Relaxed crystal structures

Ca2PbCl6 (R-3m), relaxed in r2SCAN+rVV10:
{"group": "R-3m", "cell": {"a": 4.153, "c": 51.628}, "sites": [["Ca", "6c", 0, 0, 0.4453], ["Pb", "3a", 0, 0, 0], ["Cl", "6c", 0, 0, 0.0856], ["Cl", "6c", 0, 0, 0.195], ["Cl", "6c", 0, 0, 0.3024]]}

Ca2PbCl6 (Immm), relaxed in r2SCAN+rVV10:
{"group": "Immm", "cell": {"a": 4.798, "b": 14.282, "c": 6.776}, "sites": [["Pb", "2a", 0, 0, 0], ["Ca", "4g", 0, 0.3318, 0], ["Cl", "4j", 0.5, 0, 0.26], ["Cl", "8l", 0, 0.1704, 0.2555]]}

CaPbCl4 (I41/amd), relaxed in r2SCAN+rVV10:
{"group": "I4_1/amd", "origin": 2, "cell": {"a": 6.823, "c": 13.591}, "sites": [["Ca", "4a", 0, 0.75, 0.125], ["Pb", "4b", 0, 0.25, 0.375], ["Cl", "16f", 0.2399, 0, 0]]}

PbCdCl4 (I41/amd), relaxed in r2SCAN+rVV10:
{"group": "I4_1/amd", "origin": 2, "cell": {"a": 6.753, "c": 13.338}, "sites": [["Cd", "4a", 0, 0.75, 0.125], ["Pb", "4b", 0, 0.25, 0.375], ["Cl", "16f", 0.2341, 0, 0]]}

Ca2PbCl6 (P-62m), relaxed in r2SCAN+rVV10:
{"group": "P-62m", "cell": {"a": 7.428, "c": 4.41}, "sites": [["Ca", "2c", "1/3", "2/3", 0], ["Pb", "1b", 0, 0, 0.5], ["Cl", "3f", 0.2668, 0, 0], ["Cl", "3g", 0.5897, 0, 0.5]]}

Ca2PbCl6 (P-6), relaxed in r2SCAN+rVV10:
{"group": "P-6", "cell": {"a": 7.53, "c": 4.215}, "sites": [["Ca", "1b", 0, 0, 0.5], ["Ca", "1e", "2/3", "1/3", 0], ["Pb", "1c", "1/3", "2/3", 0], ["Cl", "3j", 0.2573, 0.0081, 0], ["Cl", "3k", 0.5989, 0.0106, 0.5]]}

CaPbCdCl6 (P-6), relaxed in r2SCAN+rVV10:
{"group": "P-6", "cell": {"a": 7.646, "c": 3.969}, "sites": [["Cd", "1b", 0, 0, 0.5], ["Ca", "1e", "2/3", "1/3", 0], ["Pb", "1c", "1/3", "2/3", 0], ["Cl", "3j", 0.2449, 0.0007, 0], ["Cl", "3k", 0.5908, 0.0176, 0.5]]}

CaPbMgCl6 (P-6), relaxed in r2SCAN+rVV10:
{"group": "P-6", "cell": {"a": 7.664, "c": 3.838}, "sites": [["Mg", "1b", 0, 0, 0.5], ["Ca", "1e", "2/3", "1/3", 0], ["Pb", "1c", "1/3", "2/3", 0], ["Cl", "3j", 0.2355, -0.0033, 0], ["Cl", "3k", 0.5911, 0.0201, 0.5]]}

NaPbBiCl6 (P-6), relaxed in r2SCAN+rVV10:
{"group": "P-6", "cell": {"a": 7.589, "c": 4.253}, "sites": [["Bi", "1b", 0, 0, 0.5], ["Na", "1e", "2/3", "1/3", 0], ["Pb", "1c", "1/3", "2/3", 0], ["Cl", "3j", 0.2649, 0.0235, 0], ["Cl", "3k", 0.5958, -0.0253, 0.5]]}

NaPbBiCl6 (P-6), relaxed in r2SCAN+rVV10:
{"group": "P-6", "cell": {"a": 7.478, "c": 4.31}, "sites": [["Na", "1b", 0, 0, 0.5], ["Bi", "1e", "2/3", "1/3", 0], ["Pb", "1c", "1/3", "2/3", 0], ["Cl", "3j", 0.2589, 0.0053, 0], ["Cl", "3k", 0.6019, 0.0262, 0.5]]}

LiPbBiCl6 (P-6), relaxed in r2SCAN+rVV10:
{"group": "P-6", "cell": {"a": 7.453, "c": 4.205}, "sites": [["Li", "1b", 0, 0, 0.5], ["Bi", "1e", "2/3", "1/3", 0], ["Pb", "1c", "1/3", "2/3", 0], ["Cl", "3j", 0.2523, 0.0042, 0], ["Cl", "3k", 0.6013, 0.0248, 0.5]]}

Ca2PbCl6 (P-6), relaxed in r2SCAN:
{"group": "P-6", "cell": {"a": 7.57, "c": 4.251}, "sites": [["Ca", "1b", 0, 0, 0.5], ["Ca", "1e", "2/3", "1/3", 0], ["Pb", "1c", "1/3", "2/3", 0], ["Cl", "3j", 0.2572, 0.0078, 0], ["Cl", "3k", 0.5987, 0.0105, 0.5]]}
